Relaxed crystal structures

TiIr2Be (Fm-3m), relaxed in r2SCAN:
{"group": "Fm-3m", "cell": {"a": 5.919}, "sites": [["Ti", "4a", 0, 0, 0], ["Be", "4b", 0.5, 0.5, 0.5], ["Ir", "8c", 0.25, 0.25, 0.25]]}

TiIr2Be (Fm-3m), relaxed in PBEsol:
{"group": "Fm-3m", "cell": {"a": 5.893}, "sites": [["Ti", "4a", 0, 0, 0], ["Be", "4b", 0.5, 0.5, 0.5], ["Ir", "8c", 0.25, 0.25, 0.25]]}

TiOs2Be (Fm-3m), relaxed in PBEsol:
{"group": "Fm-3m", "cell": {"a": 5.894}, "sites": [["Ti", "4a", 0, 0, 0], ["Be", "4b", 0.5, 0.5, 0.5], ["Os", "8c", 0.25, 0.25, 0.25]]}

TiW2Re (Pmma), relaxed in r2SCAN:
{"group": "Pmma", "cell": {"a": 4.427, "b": 3.137, "c": 8.921}, "sites": [["Ti", "2e", 0.25, 0, 0.1195], ["Re", "2f", 0.25, 0.5, 0.8722], ["W", "2e", 0.25, 0, 0.6293], ["W", "2f", 0.25, 0.5, 0.3765]]}

TiTaRe2 (P4/mmm), relaxed in r2SCAN:
{"group": "P4/mmm", "cell": {"a": 4.451, "c": 3.151}, "sites": [["Ti", "1a", 0, 0, 0], ["Ta", "1c", 0.5, 0.5, 0], ["Re", "2e", 0, 0.5, 0.5]]}

TiTaRe2 (P3m1), relaxed in r2SCAN:
{"group": "P3m1", "cell": {"a": 5.205, "c": 8.357}, "sites": [["Ti", "1a", 0, 0, 0], ["Ti", "1a", 0, 0, 0.5008], ["Ti", "1b", "1/3", "2/3", 0.059], ["Ta", "1b", "1/3", "2/3", 0.4362], ["Ta", "1c", "2/3", "1/3", 0.5619], ["Ta", "1c", "2/3", "1/3", 0.9411], ["Re", "3d", 0.8298, 0.1702, 0.2508], ["Re", "3d", 0.1706, 0.8294, 0.75]]}
